Relaxed surfaces of Ba2GeO4 (Pna21)

Miller indices refer to the conventional cell with roughly a = 15.3 Å, b = 6.0 Å, c = 10.5 Å. A slab's termination, or an adsorbate's site, needn't be the most stable one. Unless it was free, the lattice is the bulk crystal's, which may come from another functional.

A (411) slab (64 Ba, 32 Ge and 128 O atoms), relaxed in r2SCAN with the first 104 atoms held:
224
Lattice="12.0561 0 0 -0.0455 25.7978 0 0 0 29.5063" pbc="T T F"
Ba 2.218 3.2 12.149
O 8.576 20.63 12.137
O 0.925 10.508 12.153
O 11.345 13.748 12.3
O 5.47 16.191 12.346
O 2.315 7.371 12.4
Ge 5.353 10.009 12.472
O 6.953 10.731 12.459
O 4.148 11.314 12.489
Ge 11.296 22.82 12.535
O 0.494 24.066 12.53
O 11.293 3.419 12.573
Ge 11.381 10.275 12.837
O 11.271 16.585 12.939
Ge 5.268 23.086 12.9
O 9.787 23.7 12.862
Ba 4.929 6.486 12.971
Ba 1.904 12.932 12.967
O 5.493 3.863 13.13
Ba 8.416 8.36 13.095
Ba 10.799 19.194 13.11
Ba 7.773 25.64 13.106
Ba 8.337 4.149 13.185
O 11.137 8.559 13.184
Ba 2.247 21.094 13.216
Ba 11.886 6.015 13.313
Ba 8.861 12.463 13.31
Ba 2.195 16.921 13.277
Ba 5.74 18.779 13.41
Ba 2.714 25.227 13.408
Ge 5.4 2.14 13.505
Ge 11.343 14.951 13.569
O 5.559 21.483 13.554
O 0.773 1.337 13.7
O 6.678 14.096 13.802
O 10.017 1.18 13.884
Ge 11.365 2.318 13.934
Ge 5.377 15.305 13.87
O 11.587 21.706 13.86
O 5.109 9.151 13.997
O 3.878 14.402 13.968
O 8.308 17.825 14.038
O 5.282 24.337 14.124
O 2.106 4.65 14.238
Ba 2.388 9.175 14.214
O 3.901 1.77 14.334
O 11.137 11.163 14.325
Ba 8.275 21.908 14.335
O 0.75 14.873 14.574
O 6.701 1.834 14.676
O 7.173 6.444 14.658
O 9.994 14.65 14.668
O 3.519 19.259 14.786
O 0.757 18.83 15.032
Ba 5.311 12.011 15.125
O 2.548 22.792 15.107
O 9.978 6.293 15.222
O 5.574 16.415 15.206
Ba 11.226 24.783 15.218
O 8.343 9.533 15.369
O 2.468 11.976 15.415
O 11.368 3.156 15.468
Ge 2.351 5.794 15.541
O 3.95 6.517 15.528
O 1.145 7.099 15.558
Ge 8.294 18.605 15.604
O 9.547 19.851 15.599
O 8.245 25.002 15.642
Ge 8.379 6.06 15.906
O 6.785 19.485 15.931
Ba 1.926 2.271 16.04
Ba 10.957 8.717 16.036
O 8.268 12.37 16.008
Ge 2.266 18.871 15.969
Ba 5.413 4.145 16.164
Ba 7.796 14.979 16.179
Ba 4.77 21.425 16.175
O 2.445 25.445 16.199
O 8.134 4.344 16.253
Ba 11.249 12.706 16.346
Ba 11.301 16.879 16.285
Ba 5.288 25.732 16.254
Ba 8.884 1.8 16.382
Ba 5.858 8.248 16.379
Ba 2.737 14.564 16.479
Ba 11.768 21.012 16.477
Ge 8.34 10.736 16.638
O 2.557 17.268 16.623
Ge 2.352 23.723 16.574
O 9.781 22.92 16.769
O 3.675 9.881 16.871
Ge 2.375 11.09 16.939
O 8.585 17.491 16.929
O 0.875 10.188 17.037
O 6.968 22.763 16.953
Ge 8.317 23.901 17.003
O 2.106 4.936 17.066
O 5.305 13.61 17.107
O 2.28 20.122 17.193
O 11.159 0.435 17.307
Ba 11.441 4.96 17.283
O 8.134 6.948 17.394
Ba 5.273 17.693 17.403
O 0.852 23.353 17.403
O 8.804 12.812 8.548
O 2.652 25.516 8.632
O 0.865 14.689 8.886
O 6.938 1.506 8.984
O 9.685 6.091 9.081
O 10.03 1.615 9.183
Ba 5.038 7.29 9.227
O 2.226 18.053 9.24
O 8.698 20.73 9.318
O 3.922 14.669 9.358
Ba 11.319 20.228 9.408
O 2.313 7.857 9.528
Ge 8.344 14.174 9.549
Ge 2.304 1.107 9.638
O 6.957 15.25 9.556
Ba 4.885 16.932 9.744
O 0.903 2.16 9.762
Ba 10.94 3.868 9.822
Ge 8.45 1.434 9.871
O 3.739 2.089 9.898
Ba 11.304 12.948 9.886
Ge 2.282 14.382 9.852
O 9.79 15.125 9.929
O 2.488 20.974 9.886
Ba 5.24 25.694 9.918
Ba 8.067 10.795 10.031
Ba 11.221 7.922 10.212
Ba 11.939 16.611 10.196
Ba 1.814 23.556 10.154
Ba 5.806 3.458 10.296
Ge 8.503 6.516 10.287
O 8.473 8.294 10.257
O 2.144 12.665 10.299
O 6.842 5.939 10.363
Ba 2.705 10.266 10.428
Ge 2.319 19.289 10.429
Ba 5.155 21.024 10.477
Ba 8.712 23.081 10.469
O 8.483 25.619 10.629
O 3.72 5.647 10.664
O 0.699 5.788 10.748
O 9.757 18.501 10.682
O 6.787 18.905 10.716
Ge 8.387 19.645 10.676
Ge 2.244 6.629 10.799
O 11.306 22.236 10.853
O 5.103 9.004 11.038
O 8.324 2.755 11.087
O 7.965 13.255 11.068
O 2.064 0.196 11.165
Ba 5.402 13.587 11.205
Ba 11.392 0.52 11.277
O 2.034 15.33 11.359
O 0.837 19.209 11.432
O 10.207 10.639 11.541
O 3.725 19.085 11.522
O 6.45 23.355 11.605
O 9.357 6.165 11.824
Ba 8.378 16.303 11.912
O 3.753 23.002 11.944
O 5.639 1.175 12.072
O 4.327 2.093 17.542
O 6.98 10.576 17.742
O 9.761 10.688 17.712
O 0.391 14.732 17.69
O 3.632 23.417 17.777
O 11.66 18.528 18.134
Ba 2.324 7.547 18.232
Ba 8.251 20.456 18.225
O 5.421 5.42 18.308
O 11.747 7.845 18.277
O 5.648 20.731 18.392
O 2.532 11.999 18.45
O 0.916 2.245 18.622
O 9.779 14.986 18.606
O 8.366 24.581 18.645
Ge 11.395 1.471 18.721
Ge 5.353 14.317 18.733
O 6.714 15.426 18.655
O 9.974 2.54 18.756
O 6.866 2.194 18.968
O 5.44 8.286 18.975
O 3.784 15.104 19.015
Ba 11.002 23.769 18.991
O 5.159 25.701 19.035
Ba 2.517 0.18 19.099
Ge 5.188 1.685 19.06
Ba 7.931 4.609 19.106
Ba 4.902 10.727 19.104
Ba 8.339 12.873 19.111
Ge 11.41 14.53 19.118
O 11.359 21.262 19.061
Ba 1.781 17.368 19.315
Ba 5.709 23.203 19.346
Ba 11.765 10.299 19.383
O 9.986 5.992 19.501
O 11.23 12.802 19.467
O 3.854 18.842 19.544
Ba 2.323 21.059 19.548
Ge 5.319 6.627 19.623
Ba 8.353 8.149 19.598
Ge 11.339 19.556 19.571
Ba 2.663 4.233 19.708
Ge 11.389 6.986 19.83
Ba 8.517 17.076 19.764
O 0.762 5.993 19.9
O 5.75 13.051 19.901
O 6.685 18.793 19.895
Ge 5.27 19.835 19.897
O 11.241 0.367 20.097
O 9.712 19.23 20.077
Ba 8.59 0.786 20.176
O 3.699 6.501 20.231
O 4.035 2.07 20.304
Ba 2.206 13.657 20.293
O 0.281 15.283 20.392
O 6.785 6.424 20.563
O 0.712 19.337 20.554
O 10.884 8.367 20.799
O 4.798 21.21 20.878

A (010) slab (32 Ba, 16 Ge and 64 O atoms), relaxed in r2SCAN with the first 48 atoms held:
112
Lattice="10.4474 0 0 0 15.1849 0 0 0 27.8395" pbc="T T F"
O 3.709 4.352 12.049
O 5.142 9.437 12.219
O 8.909 13.225 12.159
Ba 2.348 1.899 12.32
Ba 8.778 3.104 12.297
Ba 1.252 5.692 12.28
Ba 5.211 6.894 12.325
O 10.389 8.133 12.316
Ge 5.275 3.57 12.353
Ge 8.794 14.959 12.353
O 10.389 0.541 12.516
Ge 8.794 7.366 12.478
Ba 2.348 9.492 12.512
Ba 8.778 10.697 12.534
Ge 5.275 11.163 12.478
Ba 5.211 14.487 12.506
O 5.142 1.845 12.612
Ba 1.252 13.284 12.552
O 8.909 5.633 12.672
O 3.709 11.945 12.782
O 7.887 0.226 13.783
O 6.366 11.578 13.789
O 5.857 4.299 13.854
O 2.846 7.108 13.917
O 8.07 8.077 13.923
O 0.634 10.886 13.985
O 1.143 3.607 14.051
O 2.664 14.958 14.057
O 8.933 3.24 15.058
O 3.685 9.552 15.167
O 10.366 13.34 15.227
Ba 10.434 0.698 15.333
Ba 6.476 1.901 15.288
Ba 3.554 4.488 15.306
Ba 7.571 5.693 15.328
O 5.165 14.644 15.324
Ge 0.052 4.022 15.362
Ge 3.57 7.818 15.361
Ge 3.57 0.226 15.487
O 5.165 7.052 15.524
Ba 10.434 8.29 15.515
Ge 0.052 11.615 15.486
Ba 3.554 12.081 15.542
Ba 7.571 13.285 15.52
O 10.366 5.748 15.621
Ba 6.476 9.493 15.56
O 3.685 1.96 15.681
O 8.933 10.832 15.79
O 0.903 3.047 8.17
O 2.753 6.783 8.159
O 0.759 10.561 8.21
O 2.802 14.429 8.219
Ba 0.666 0.426 9.02
O 3.91 9.405 9.005
Ba 2.932 11.809 8.963
Ba 2.976 4.28 9.092
Ba 0.662 8.08 9.142
O 10.195 13.195 9.101
O 3.808 1.82 9.339
O 8.656 3.257 9.337
Ge 10.311 3.842 9.311
O 10.25 5.619 9.3
Ge 3.747 7.666 9.278
Ge 3.753 0.045 9.44
Ge 10.331 11.459 9.425
Ba 6.499 1.851 9.494
O 5.356 6.979 9.534
Ba 7.588 5.678 9.566
O 5.406 14.662 9.603
Ba 7.606 13.263 9.709
Ba 6.43 9.503 9.758
O 8.725 10.806 9.779
O 2.835 7.439 10.81
O 0.951 11.23 10.844
O 8.018 0.43 10.911
O 0.64 3.44 10.877
O 2.848 14.85 10.935
O 6.374 3.951 11.036
O 5.946 11.807 10.975
O 7.795 7.75 11.082
O 2.571 7.435 16.758
O 1.15 11.234 16.804
O 8.072 0.335 16.904
O 0.722 3.378 16.864
O 2.794 14.755 16.928
O 6.175 3.955 16.996
O 8.058 7.746 17.03
O 5.863 11.745 16.963
Ba 2.383 1.922 18.131
O 3.501 4.379 18.06
Ba 1.207 5.682 18.081
O 0.183 0.523 18.237
O 0.132 8.206 18.306
Ba 2.364 9.507 18.273
Ba 1.276 13.334 18.346
Ge 5.107 3.726 18.415
Ge 8.976 15.14 18.399
O 5.027 9.566 18.54
Ge 5.087 11.343 18.529
O 3.432 11.928 18.503
O 9.032 13.365 18.5
Ge 8.97 7.519 18.562
O 4.971 1.99 18.739
Ba 5.885 7.105 18.697
Ba 8.199 10.905 18.748
O 9.134 5.78 18.834
Ba 5.889 14.759 18.82
Ba 8.155 3.376 18.876
O 8.026 0.756 19.621
O 5.983 4.624 19.63
O 7.976 8.402 19.681
O 6.127 12.138 19.669

A (211) slab (48 Ba, 24 Ge and 96 O atoms), relaxed in r2SCAN with the first 63 atoms held:
168
Lattice="12.0561 0 0 -6.0508 18.4206 0 0 0 28.6502" pbc="T T F"
Ba 2.309 14.56 12.069
Ba 4.793 17.709 12.073
Ba -0.784 5.261 12.198
Ba -0.615 11.582 12.154
Ba 8.321 2.256 12.323
Ba 8.884 8.302 12.357
O -0.535 14.623 12.353
O 8.291 5.608 12.525
Ba -0.265 17.418 12.494
O 2.594 3.346 12.757
O 5.265 15.192 12.781
O 2.49 6.212 12.902
Ba 5.334 6.5 12.859
Ba -3.81 15.622 12.988
O 5.34 12.305 13.124
O 2.302 16.727 13.404
O 4.17 9.155 13.483
O -2.486 18.329 13.631
O -0.897 7.324 13.685
Ge 2.397 4.713 13.83
Ge 5.337 13.861 13.919
Ba 7.954 11.757 14.025
O -5.249 18.006 14.006
O 6.976 9.201 14.065
O -1.858 10.072 14.113
Ge -0.628 14.295 14.086
O 9.593 0.737 14.2
Ba 4.816 2.414 14.219
Ge 8.363 5.024 14.175
O 9.826 4.021 14.281
O 0.948 9.513 14.279
O 0.673 13.133 14.424
O 7.014 3.934 14.507
Ge -0.652 8.836 14.532
Ba 2.856 11.429 14.505
O -2.127 13.477 14.478
O 6.83 0.503 14.636
Ba -0.243 2.125 14.642
Ge 2.288 17.985 14.621
O 0.898 4.64 14.734
Ge 5.376 9.208 14.787
O 6.801 14.123 14.893
Ge -3.74 18.357 14.876
O 3.698 4.814 15.036
O -0.432 15.787 14.976
O 3.989 13.943 15.056
O 8.365 6.325 15.343
O 2.325 1.524 15.614
Ba 2.411 7.49 15.669
O 5.131 7.707 15.687
Ba 5.296 16.584 15.838
O 5.131 10.541 15.895
O -3.449 17.064 16.027
Ba -1.076 5.681 16.177
O 2.579 17.376 16.241
O -0.897 8.536 16.256
Ba -0.694 11.608 16.367
Ba 1.791 14.758 16.371
Ba 8.269 2.309 16.496
Ba 8.439 8.631 16.452
Ba -0.732 17.725 16.621
Ba 5.881 5.351 16.655
O -3.538 11.671 16.651
Ba 2.876 8.552 8.016
O -1.656 8.962 8.116
O 1.865 17.792 8.111
Ba -0.65 5.158 8.215
Ba -0.399 11.193 8.282
Ba 8.833 1.629 8.396
O -0.766 2.48 8.447
O 5.419 8.93 8.411
O 5.359 6.003 8.783
Ba 7.879 9.685 8.771
O -3.398 18.272 8.755
O 0.674 7.355 8.87
O 2.09 10.599 8.94
O -3.765 15.25 8.934
Ba 5.129 0.098 8.955
Ge -0.852 8.116 9.44
O 6.874 2.807 9.529
Ge 5.389 7.56 9.524
O 6.871 12.014 9.545
O -2.268 12.07 9.569
Ge -3.734 16.824 9.658
Ge 2.224 17.179 9.724
O 3.99 2.536 9.802
Ba -1.288 14.653 9.922
Ba 7.716 5.271 10.01
O -1.87 6.756 9.964
O 0.732 12.788 10.013
Ba 5.763 14.538 9.992
Ge -0.632 2.82 10.153
O 0.535 4.208 10.155
Ge 2.231 11.868 10.179
O 3.723 12.74 10.214
O 3.515 16.068 10.156
O 0.679 16.503 10.247
Ba 3.051 4.914 10.335
O 9.852 3.642 10.448
O 3.851 7.747 10.414
Ge -3.748 12.169 10.538
O 8.707 0.285 10.605
Ge 5.495 2.849 10.625
O 6.758 7.793 10.636
O -0.554 9.267 10.731
O -2.281 16.912 10.772
O -5.072 16.955 10.816
Ba 5.175 10.664 11.274
Ba 2.318 1.055 11.41
O 8.268 10.615 11.416
O -0.299 1.804 11.518
O 5.489 4.407 11.461
O -3.696 13.478 11.661
O 5.726 1.551 11.783
O 2.102 11.147 11.804
Ba 1.828 8.552 11.896
O 5.431 2.793 16.925
O 1.999 12.176 16.894
Ba -3.189 14.528 16.917
O 11.305 0.444 17.017
O -0.694 3.307 17.184
Ba 5.389 12.77 17.345
Ba 2.558 3.253 17.37
O 2.243 9.361 17.376
O 1.048 6.162 17.872
O -0.698 13.762 17.946
O 6.555 15.276 17.891
Ge 11.398 1.775 18.116
Ge 2.196 10.963 18.126
O 8.213 4.413 18.159
Ba 4.772 8.955 18.238
O 3.791 15.183 18.193
O 3.964 6.272 18.306
O 0.779 16.252 18.283
Ge -3.639 11.282 18.368
O 3.962 1.038 18.476
Ge 5.405 1.985 18.505
O 7.205 7.167 18.534
O 6.98 1.172 18.587
O 7.043 10.203 18.683
Ba -4.141 17.797 18.744
Ba 0.003 8.566 18.79
O -2.293 10.135 18.821
O -2.005 16.128 18.758
Ba 2.937 17.679 18.764
O 0.827 1.969 19.026
O 3.698 11.318 18.958
Ge -0.493 15.264 18.961
Ge 8.286 5.861 19.122
Ge 2.359 6.316 19.075
O 9.996 1.905 19.194
O -2.165 6.626 19.22
O 0.788 11.052 19.192
Ge 5.332 15.415 19.174
O -3.485 12.709 19.3
Ba -0.198 4.364 19.679
O 5.484 3.178 19.814
O 5.375 17.046 19.758
O 2.295 4.798 19.987
Ba 2.725 13.587 20.038
O 2.189 7.714 20.066
Ba -1.142 12.443 20.211
O 5.145 14.031 20.205
Ba 7.996 2.823 20.335
Ba 8.278 8.684 20.29
O 0.097 14.576 20.481
Ba 4.879 5.308 20.615
O 7.654 5.496 20.74

A (211) slab (80 Ba, 40 Ge and 160 O atoms), relaxed in r2SCAN with the first 63 atoms held:
280
Lattice="12.0561 0 0 -6.0508 18.4206 0 0 0 37.2463" pbc="T T F"
Ba -0.694 11.608 16.367
Ba 1.791 14.758 16.371
Ba 8.269 2.309 16.496
Ba 8.439 8.631 16.452
Ba -0.732 17.725 16.621
Ba 5.881 5.351 16.655
O -3.538 11.671 16.651
O 5.288 2.657 16.823
Ba -3.268 14.467 16.792
O 11.647 0.395 17.055
O 2.263 12.24 17.079
O -0.512 3.26 17.2
Ba 2.331 3.549 17.157
Ba 5.244 12.67 17.286
O 2.337 9.353 17.422
O -0.7 13.776 17.702
O 1.168 6.204 17.781
O 6.567 15.377 17.929
O 8.157 4.372 17.983
Ge 11.451 1.761 18.128
Ge 2.335 10.91 18.217
Ba 4.952 8.806 18.323
O 3.805 15.055 18.304
O 3.973 6.249 18.363
O 7.196 7.121 18.411
Ge -3.631 11.344 18.384
Ge 5.36 2.072 18.473
O 0.539 16.206 18.498
Ba -4.237 17.883 18.517
O 6.823 1.069 18.579
O -2.055 6.562 18.577
O -2.33 10.181 18.722
O 4.011 0.982 18.805
Ge 8.401 5.884 18.83
Ba -0.147 8.478 18.803
O 6.926 10.526 18.776
Ge -0.714 15.034 18.919
O -2.223 15.972 18.934
Ba 2.76 17.594 18.94
O 9.951 1.689 19.032
Ge 2.373 6.257 19.085
O 3.798 11.171 19.191
Ge 5.314 15.406 19.174
O 0.696 1.863 19.334
O -3.434 12.836 19.274
O 0.986 10.992 19.354
O 5.363 3.373 19.641
O 5.328 16.993 19.912
Ba -0.592 4.538 19.967
O 2.129 4.755 19.985
Ba 2.293 13.632 20.136
O 2.129 7.59 20.193
O 5.605 14.112 20.325
Ba 7.977 2.729 20.475
O -0.423 14.425 20.539
O 8.157 5.584 20.554
Ba 8.359 8.657 20.665
Ba -1.212 11.806 20.669
Ba 5.436 5.679 20.75
Ba -0.784 17.778 20.794
O 5.516 8.72 20.949
Ba -3.735 14.773 20.919
Ba 2.878 2.399 20.953
Ba 2.813 8.62 7.963
O -1.763 9.037 8.073
O 1.73 17.857 8.103
Ba -0.69 5.196 8.274
O 5.397 8.826 8.275
Ba -0.446 11.232 8.349
Ba 8.814 1.699 8.362
O -0.79 2.493 8.497
Ba 7.786 9.673 8.737
O 0.582 7.415 8.756
O 2.078 10.725 8.813
O -3.383 18.307 8.796
O 5.294 5.949 8.93
O -3.687 15.276 8.9
Ba 5.162 0.137 9.036
Ge -0.919 8.186 9.371
O 6.929 12.014 9.445
Ge 5.307 7.573 9.518
O 6.889 2.822 9.588
Ge -3.702 16.834 9.653
Ge 2.219 17.223 9.669
O 4.015 2.532 9.848
O -2.202 12.185 9.783
Ba 5.816 14.494 9.886
Ba -1.238 14.693 9.921
O -1.931 6.846 9.954
O 3.534 16.105 9.995
Ba 7.67 5.313 10.095
Ge 2.267 11.883 10.141
O 0.793 12.861 10.067
Ge -0.663 2.855 10.201
O 0.503 4.236 10.222
O 3.765 12.754 10.201
Ba 3.077 4.927 10.337
O 3.743 7.869 10.32
O 0.743 16.525 10.349
O 8.789 0.307 10.524
O 9.816 3.669 10.484
O 6.653 7.881 10.641
O -0.534 9.39 10.591
Ge -3.784 12.2 10.566
Ge 5.512 2.837 10.693
O -5.07 16.933 10.784
O -2.288 16.912 10.824
Ba 5.16 10.641 11.317
Ba 2.297 1.088 11.376
O 8.172 10.66 11.448
O -0.34 1.795 11.542
O 5.497 4.358 11.584
O 2.172 11.084 11.731
O -3.965 13.524 11.669
O 5.757 1.467 11.775
Ba 1.742 8.516 11.908
Ba 2.337 14.655 11.864
Ba 4.779 17.653 11.941
Ba -0.569 11.59 12.18
Ba 8.371 2.155 12.286
Ba -0.834 5.286 12.316
Ba 8.853 8.369 12.339
O -0.641 14.545 12.401
O 8.237 5.744 12.573
O 5.187 15.077 12.591
Ba -0.307 17.34 12.648
O 2.621 3.308 12.744
O 2.552 6.15 12.757
Ba -3.868 15.702 12.917
Ba 5.338 6.525 13.008
O 5.302 12.231 13.24
O -0.771 7.492 13.448
O 2.317 16.758 13.39
O 4.137 9.124 13.505
O -2.474 18.396 13.684
Ge 2.394 4.701 13.767
Ge 5.307 13.873 13.86
Ba 7.922 11.775 14.036
O -5.261 18.029 14.011
O 6.974 9.154 14.094
O -1.902 10.057 14.117
Ge -0.64 14.233 14.129
O 9.642 0.738 14.189
Ba 4.827 2.417 14.186
O 9.803 4.016 14.233
Ge 8.352 5.041 14.183
O 0.928 9.616 14.271
O 0.696 13.089 14.394
O 6.995 3.99 14.541
Ge -0.646 8.876 14.508
Ba 2.866 11.459 14.472
Ba -0.223 2.098 14.603
O 0.856 4.692 14.616
O -2.079 13.356 14.592
Ge 2.335 17.988 14.627
O 6.882 0.518 14.698
Ge 5.36 9.209 14.79
O 6.776 14.192 14.815
Ge -3.754 18.387 14.887
O 3.663 4.862 15.003
O 3.993 13.993 15.039
O -0.445 15.732 15.012
O 8.446 6.326 15.365
O 2.261 1.556 15.633
Ba 2.404 7.508 15.695
O 5.126 7.682 15.67
Ba 5.305 16.574 15.834
O 5.112 10.516 15.92
O -3.451 17.099 16.044
Ba -1.077 5.647 16.22
O -0.872 8.433 16.192
O 2.631 17.363 16.239
Ba 5.766 11.512 21.111
O -3.814 18.191 21.134
O -0.556 9.275 21.33
O 2.607 15.873 21.328
Ba 11.379 0.601 21.43
O 8.569 0.32 21.51
Ba 2.209 9.715 21.611
O -0.581 6.365 21.687
O 8.343 10.832 22.011
O 10.182 3.246 22.139
O 5.079 1.389 22.35
O 3.561 12.367 22.284
Ge 2.39 17.217 22.42
Ge -0.639 7.934 22.469
O 0.796 12.112 22.609
O 0.927 3.236 22.684
O 4.161 4.142 22.716
Ba 1.946 5.844 22.679
Ge 5.383 8.385 22.675
O -2.464 13.309 22.711
Ge -3.709 17.542 22.749
Ba 4.81 14.905 22.835
O -2.241 16.555 22.831
O 6.958 3.555 22.87
O 6.674 7.201 22.972
Ba 8.925 5.556 23.147
O 3.891 7.573 23.119
O 6.84 13.1 23.148
O -5.054 16.451 23.076
Ge 5.354 2.916 23.169
Ge -3.715 12.151 23.165
Ba -0.236 14.645 23.233
O 0.825 17.217 23.213
O -2.154 8.081 23.327
Ge -0.665 3.33 23.434
Ge 2.29 12.452 23.513
O 0.742 8.157 23.568
O 5.58 9.863 23.58
O 3.68 17.323 23.632
O 2.351 0.342 24.005
O 2.299 14.098 24.116
Ba 8.42 1.539 24.156
O 11.122 1.855 24.386
O -0.832 4.668 24.548
Ba -0.585 10.582 24.51
Ba -1.078 18.164 24.733
Ba 7.955 8.975 24.752
O 2.466 11.224 24.754
O -3.457 11.617 24.802
O 5.101 2.594 24.905
Ba 5.43 5.804 24.925
Ba 2.313 2.686 24.968
Ba -3.764 14.878 25.009
Ba 5.917 17.908 25.201
O 2.694 5.375 25.316
Ba 5.346 11.746 25.34
O 5.42 15.353 25.532
O 8.136 6.473 25.604
Ba 2.857 8.589 25.58
O -0.692 12.857 25.73
O -0.78 15.759 25.734
O 8.254 3.571 25.788
Ba 2.602 15.782 25.952
Ba -0.421 6.661 26.341
O 7.092 0.194 26.49
O 5.267 7.803 26.597
O -2.1 9.42 26.605
O 0.666 9.414 26.606
Ge 8.243 5.091 26.682
Ge -0.644 14.278 26.721
O -3.868 16.84 26.779
O 10.007 0.109 26.89
Ba 10.691 2.946 26.896
O 6.97 10.129 26.943
Ge 2.454 5.188 27.047
O 3.975 13.519 26.998
O 1.192 1.174 27.133
O 6.975 13.638 27.115
Ge 5.414 14.482 27.074
Ba 6.042 2.664 27.329
O 4.13 10.266 27.291
Ba -3.006 11.817 27.325
O 0.998 4.216 27.353
Ba 1.877 11.923 27.394
O 9.717 5.333 27.594
Ge 5.561 9.297 27.58
O 0.861 14.536 27.588
Ge 8.426 0.384 27.661
O 6.782 5.162 27.686
Ge -3.78 18.294 27.727
O 3.732 4.14 27.777
O 2.461 6.751 27.767
Ge -0.678 9.522 27.76
O -2.009 14.403 27.848
O 3.883 0.607 27.875
Ba 8.564 7.83 28.291
Ba -0.249 16.896 28.277
O 8.468 1.946 28.398
O -0.664 11.091 28.482
O 5.466 15.573 28.464
O -0.979 8.045 28.631
Ba 4.835 6.473 28.835
O 2.2 17.451 28.78
Ba -4.064 15.268 28.933
Ba 2.167 2.615 28.991
O 6.036 8.63 29.139
Ba 4.868 17.727 29.221
O -4.431 17.943 29.349

A (201) slab (32 Ba, 16 Ge and 64 O atoms), relaxed in r2SCAN with the first 44 atoms held:
112
Lattice="6.0166 0 0 0 25.8297 0 0 0 27.628" pbc="T T F"
Ge 4.575 2.783 11.606
Ge 4.45 15.698 11.606
O 0.003 1.779 11.755
O 3.005 14.694 11.755
Ba 4.376 6.118 11.96
Ba 1.368 12.573 11.964
Ba 4.649 19.033 11.96
Ba 1.64 25.488 11.964
Ba 1.386 8.688 12.339
O 4.146 8.893 12.321
Ba 1.622 21.603 12.339
O 4.879 21.808 12.321
Ge 4.45 10.62 12.609
Ge 4.575 23.535 12.609
O 4.412 3.623 13.164
O 4.613 16.538 13.164
Ba 1.595 3.567 13.318
Ba 1.414 16.482 13.318
O 5.951 10.662 13.54
O 3.074 23.577 13.54
O 3.139 11.258 13.586
O 5.886 24.173 13.586
O 6.014 6.575 14.042
O 3.011 19.49 14.042
O 2.871 6.276 14.144
O 0.137 19.191 14.144
Ba 4.631 0.812 14.291
Ba 4.394 13.727 14.291
O 1.87 0.858 14.492
O 1.138 13.773 14.492
Ge 1.442 6.743 15.043
Ge 1.567 19.658 15.043
Ba 4.422 8.613 15.26
Ba 4.603 21.528 15.26
O 1.604 8.484 15.36
O 1.404 21.399 15.36
Ba 4.608 4.77 15.678
Ba 1.408 11.229 15.676
Ba 4.417 17.685 15.678
Ba 1.6 24.144 15.676
O 0.065 2.564 15.798
O 2.943 15.479 15.798
Ge 1.566 1.665 16.045
Ge 1.442 14.58 16.045
O 3.049 10.983 8.109
O 5.976 23.898 8.109
O 6.003 10.908 8.203
O 3.022 23.822 8.203
Ba 4.713 5.453 8.307
Ba 4.312 18.368 8.307
O 1.327 4.981 8.365
O 1.681 17.896 8.365
Ge 1.532 11.235 8.923
Ge 1.476 24.15 8.923
Ba 4.559 12.825 8.993
Ba 4.466 25.739 8.993
O 1.505 0.1 9.298
O 1.504 13.015 9.298
Ba 4.406 9.293 9.495
Ba 4.619 22.207 9.495
O 3.074 6.917 9.648
O 5.951 19.831 9.648
Ba 1.455 2.671 9.683
Ba 1.553 15.586 9.683
Ge 1.562 6.023 9.783
Ge 1.447 18.938 9.783
O 0.093 6.988 9.97
O 2.915 19.903 9.97
O 4.738 3.716 10.103
O 4.287 16.631 10.103
O 1.651 10.328 10.462
O 1.358 23.243 10.462
O 4.668 11.548 11.146
O 4.357 24.463 11.146
O 1.75 4.978 11.203
O 1.258 17.892 11.203
O 3.105 1.839 11.517
O 5.92 14.754 11.517
O 2.93 2.736 16.234
O 0.078 15.651 16.234
O 4.744 12.381 16.424
O 4.281 25.296 16.424
O 1.279 5.789 16.491
O 1.729 18.704 16.491
O 4.368 7.02 17.176
O 4.657 19.935 17.176
O 1.345 0.706 17.521
O 1.664 13.621 17.521
O 3.111 10.402 17.715
O 5.914 23.317 17.715
Ba 4.616 1.772 17.945
O 0.088 10.427 17.95
Ge 4.599 11.342 17.854
Ba 4.409 14.687 17.945
O 2.92 23.342 17.95
Ge 4.426 24.257 17.854
Ba 1.645 8.071 18.159
Ba 1.364 20.986 18.159
O 4.676 4.342 18.347
O 4.349 17.257 18.347
Ba 1.541 4.531 18.638
Ba 1.468 17.446 18.638
Ge 4.564 6.121 18.717
Ge 4.461 19.036 18.717
Ba 1.691 11.904 19.331
O 4.395 12.392 19.272
Ba 1.318 24.819 19.331
O 4.63 25.307 19.272
O 0.078 6.494 19.438
O 2.93 19.409 19.438
O 3.039 6.339 19.529
O 5.986 19.254 19.529
